Relaxed structures: I4/mmm Pt2Si(100) on I-4 Cu2ZnSnSe4(100)

3 cells of Pt2Si(100) on 1 of Cu2ZnSnSe4(100), with [001] along [010]; the film is strained by −4.1% and −4.6% in the plane and +5.6% along its normal. The learned potential PET-MAD placed the film on the substrate, for up to three pairs of terminations. DFT then relaxed up to 6 Å on each side of the interface, with the rest of the substrate held and the rest of the film rigid, and the same atoms of each slab alone.

The interface (16 Cu, 36 Pt, 32 Se, 18 Si, 8 Sn and 8 Zn atoms), relaxed in r2SCAN+rVV10:
118
Lattice="5.6784 0 0 0 11.3305 0 0 0 48" pbc="T T F"
Se 0.955 10.595 6.729
Se 4.841 0.908 6.856
Sn 0.591 3.031 7.939
Zn 2.81 0.097 8.241
Cu 0.47 9.152 8.459
Cu 2.75 5.533 9.102
Se 1.232 7.155 9.524
Se 4.369 4.069 9.634
Se 4.255 9.961 9.611
Se 1.506 1.418 9.808
Cu 5.67 11.322 11.024
Cu 2.875 2.86 11.1
Zn 5.605 5.606 11.054
Sn 2.828 8.493 11.111
Se 4.205 1.359 12.403
Se 1.518 4.307 12.448
Se 4.312 7.024 12.599
Se 1.321 9.972 12.554
Zn 2.839 0 13.921
Sn 0 2.833 13.921
Cu 2.839 5.665 13.921
Cu 0 8.498 13.921
Se 1.366 7.024 15.242
Se 4.357 9.972 15.287
Se 1.473 1.359 15.438
Se 4.161 4.307 15.393
Cu 0 0 16.76
Cu 2.839 2.833 16.76
Zn 0 5.665 16.76
Sn 2.839 8.498 16.76
Se 4.205 1.359 18.081
Se 1.518 4.307 18.126
Se 1.321 9.972 18.233
Se 4.312 7.024 18.277
Zn 2.839 0 19.599
Sn 0 2.833 19.599
Cu 2.839 5.665 19.599
Cu 0 8.498 19.599
Se 1.366 7.024 20.921
Se 4.357 9.972 20.965
Se 1.473 1.359 21.117
Se 4.161 4.307 21.072
Cu 0 0 22.438
Cu 2.839 2.833 22.438
Zn 0 5.665 22.438
Sn 2.839 8.498 22.438
Se 4.205 1.359 23.76
Se 1.518 4.307 23.805
Se 1.339 10.001 23.902
Se 4.348 7.066 23.96
Sn 0.034 2.777 25.244
Cu 2.9 5.651 25.27
Cu 5.637 8.601 25.348
Zn 3.048 11.133 25.279
Se 1.581 7.305 26.553
Se 1.654 1.36 26.712
Se 4.122 4.126 26.688
Se 4.108 9.701 26.857
Zn 0.172 5.628 27.295
Cu 0.118 11.115 27.426
Se 1.515 4.277 28.929
Sn 1.546 8.941 28.898
Cu 1.24 1.943 29.02
Se 4.244 6.673 28.984
Pt 2.889 11.323 29.901
Pt 0.066 11.196 30.025
Si 4.357 1.607 30.924
Pt 0.116 3.516 30.86
Pt 2.903 3.493 30.874
Si 4.324 5.429 30.941
Pt 2.858 7.664 30.921
Pt 5.662 7.71 30.869
Si 4.204 9.629 31.009
Si 1.583 11.289 31.936
Pt 0.098 1.628 32.947
Si 1.492 3.613 32.936
Pt 0.045 5.584 32.916
Pt 2.897 5.597 32.921
Si 1.43 7.569 32.87
Pt 0.055 9.591 32.93
Pt 2.931 1.665 32.971
Pt 2.854 9.537 33.003
Si 4.339 1.79 35.016
Pt 0.092 3.699 35.023
Pt 2.886 3.7 35.025
Si 4.318 5.605 34.98
Pt 0.089 7.504 35.003
Pt 2.87 7.504 35.016
Si 4.329 9.409 35.009
Pt 0.116 11.262 35.07
Pt 2.865 11.271 35.077
Pt 0.034 1.825 37.11
Pt 2.944 1.824 37.11
Si 1.489 3.713 37.138
Pt 0.034 5.602 37.11
Pt 2.944 5.601 37.11
Si 1.489 7.49 37.138
Pt 0.034 9.379 37.11
Pt 2.944 9.377 37.11
Si 1.489 11.267 37.138
Pt 0.095 3.711 39.166
Pt 2.882 3.711 39.166
Pt 0.095 7.488 39.166
Pt 2.882 7.488 39.166
Pt 0.095 11.264 39.166
Pt 2.882 11.265 39.166
Si 4.33 1.823 39.3
Si 4.33 5.6 39.3
Si 4.33 9.377 39.3
Pt 0.083 1.821 41.264
Pt 2.915 1.821 41.269
Si 1.497 3.711 41.327
Pt 0.083 5.598 41.264
Pt 2.915 5.598 41.269
Si 1.497 7.488 41.327
Pt 0.083 9.374 41.264
Pt 2.915 9.375 41.269
Si 1.497 11.265 41.327

The strained slab of I4/mmm Pt2Si(100) alone (36 Pt and 18 Si atoms), relaxed in r2SCAN+rVV10:
54
Lattice="5.6784 0 0 0 11.3305 0 0 0 24" pbc="T T F"
Si 4.327 1.807 6.662
Si 4.327 5.584 6.662
Si 4.327 9.361 6.662
Pt 0.049 3.696 6.801
Pt 2.928 3.696 6.801
Pt 0.049 7.473 6.801
Pt 2.927 7.473 6.801
Pt 0.049 11.249 6.801
Pt 2.927 11.249 6.801
Si 1.488 3.696 8.767
Si 1.488 7.473 8.767
Si 1.488 11.249 8.767
Pt 0.042 1.807 8.872
Pt 2.934 1.807 8.872
Pt 0.042 5.584 8.872
Pt 2.934 5.584 8.872
Pt 0.042 9.361 8.872
Pt 2.934 9.361 8.872
Si 4.327 1.807 10.922
Pt 0.1 3.696 10.941
Pt 2.874 3.696 10.941
Si 4.327 5.584 10.922
Pt 0.1 7.473 10.941
Pt 2.874 7.472 10.941
Si 4.327 9.361 10.922
Pt 0.1 11.249 10.941
Pt 2.874 11.249 10.941
Pt 0.032 1.808 13.021
Pt 2.942 1.807 13.022
Si 1.487 3.696 13.049
Pt 0.032 5.585 13.021
Pt 2.942 5.584 13.022
Si 1.487 7.473 13.049
Pt 0.032 9.361 13.021
Pt 2.942 9.36 13.022
Si 1.487 11.249 13.049
Pt 0.093 3.694 15.078
Pt 2.881 3.694 15.078
Pt 0.093 7.471 15.078
Pt 2.881 7.471 15.078
Pt 0.093 11.247 15.078
Pt 2.881 11.248 15.078
Si 4.328 1.806 15.212
Si 4.328 5.583 15.212
Si 4.328 9.36 15.212
Pt 0.081 1.804 17.175
Pt 2.913 1.804 17.181
Si 1.496 3.694 17.239
Pt 0.081 5.58 17.175
Pt 2.913 5.581 17.181
Si 1.496 7.471 17.239
Pt 0.081 9.357 17.175
Pt 2.913 9.358 17.181
Si 1.496 11.248 17.239

The interface (16 Cu, 36 Pt, 32 Se, 18 Si, 8 Sn and 8 Zn atoms), relaxed in r2SCAN+rVV10:
118
Lattice="5.6784 0 0 0 11.3305 0 0 0 48" pbc="T T F"
Se 1.311 4.441 6.719
Se 4.395 1.289 6.797
Sn 0.035 2.936 8.182
Cu 2.566 5.009 8.509
Zn 3.072 0.709 8.567
Cu 0.001 8.505 9.419
Se 1.52 6.89 9.715
Se 4.139 10.083 9.76
Se 4.228 4.235 9.919
Se 1.338 1.431 9.951
Cu 2.819 2.809 11.252
Zn 5.675 5.664 11.26
Sn 2.82 8.485 11.295
Cu 5.63 11.252 11.254
Se 4.205 1.359 12.601
Se 1.518 4.307 12.646
Se 4.312 7.024 12.797
Se 1.321 9.972 12.753
Zn 2.839 0 14.119
Sn 0 2.833 14.119
Cu 2.839 5.665 14.119
Cu 0 8.498 14.119
Se 1.366 7.024 15.44
Se 4.357 9.972 15.485
Se 1.473 1.359 15.637
Se 4.161 4.307 15.592
Cu 0 0 16.958
Cu 2.839 2.833 16.958
Zn 0 5.665 16.958
Sn 2.839 8.498 16.958
Se 4.205 1.359 18.28
Se 1.518 4.307 18.324
Se 1.321 9.972 18.431
Se 4.312 7.024 18.476
Zn 2.839 0 19.797
Sn 0 2.833 19.797
Cu 2.839 5.665 19.797
Cu 0 8.498 19.797
Se 1.366 7.024 21.119
Se 4.357 9.972 21.164
Se 1.473 1.359 21.315
Se 4.161 4.307 21.27
Cu 0 0 22.637
Cu 2.839 2.833 22.637
Zn 0 5.665 22.637
Sn 2.839 8.498 22.637
Se 4.205 1.359 23.958
Se 1.518 4.307 24.003
Se 4.351 7.025 24.15
Se 1.27 9.952 24.122
Zn 2.713 0.101 25.445
Sn 5.588 2.916 25.45
Cu 3.086 5.474 25.461
Cu 0.04 8.436 25.581
Se 1.492 6.796 26.649
Se 4.195 10.011 26.711
Se 1.39 1.526 27.029
Se 4.233 4.194 27.161
Cu 5.143 0.402 28.019
Sn 2.643 8.493 28.227
Zn 0.768 5.079 28.528
Cu 2.464 2.954 28.68
Se 4.889 7.147 28.841
Se 0.847 10.481 29.434
Pt 2.224 0.893 30.714
Pt 5.095 0.984 30.68
Pt 2.234 4.685 30.654
Si 3.626 2.799 30.802
Pt 5.164 4.551 30.792
Si 3.761 6.497 30.811
Pt 2.417 8.447 30.917
Pt 5.283 8.607 30.867
Si 3.732 10.428 31.084
Si 0.868 0.854 32.791
Si 0.846 4.602 32.786
Pt 2.306 2.727 32.914
Pt 5.079 2.691 32.949
Pt 2.32 6.463 32.913
Pt 5.106 6.53 32.897
Si 0.918 8.387 32.927
Pt 2.327 10.315 33.043
Pt 5.145 10.294 33.038
Pt 2.272 0.847 35.037
Pt 5.183 0.825 35.04
Si 3.729 2.714 35.016
Pt 2.271 4.588 34.996
Pt 5.189 4.598 34.994
Si 3.731 6.463 34.995
Pt 2.288 8.345 35.032
Pt 5.179 8.349 35.047
Si 3.729 10.267 35.075
Si 0.889 0.805 37.135
Pt 2.344 2.693 37.108
Pt 5.112 2.694 37.107
Si 0.889 4.582 37.135
Pt 2.344 6.47 37.108
Pt 5.112 6.471 37.107
Si 0.889 8.358 37.135
Pt 2.344 10.246 37.108
Pt 5.112 10.247 37.107
Pt 2.283 0.803 39.164
Pt 5.173 0.803 39.164
Pt 2.283 4.58 39.164
Pt 5.173 4.58 39.164
Pt 2.283 8.357 39.164
Pt 5.173 8.357 39.164
Si 3.73 2.692 39.298
Si 3.73 6.469 39.298
Si 3.73 10.245 39.298
Si 0.898 0.803 41.325
Pt 2.315 2.69 41.267
Pt 5.162 2.69 41.261
Si 0.898 4.58 41.325
Pt 2.315 6.467 41.267
Pt 5.162 6.466 41.261
Si 0.898 8.357 41.325
Pt 2.315 10.244 41.267
Pt 5.162 10.243 41.261
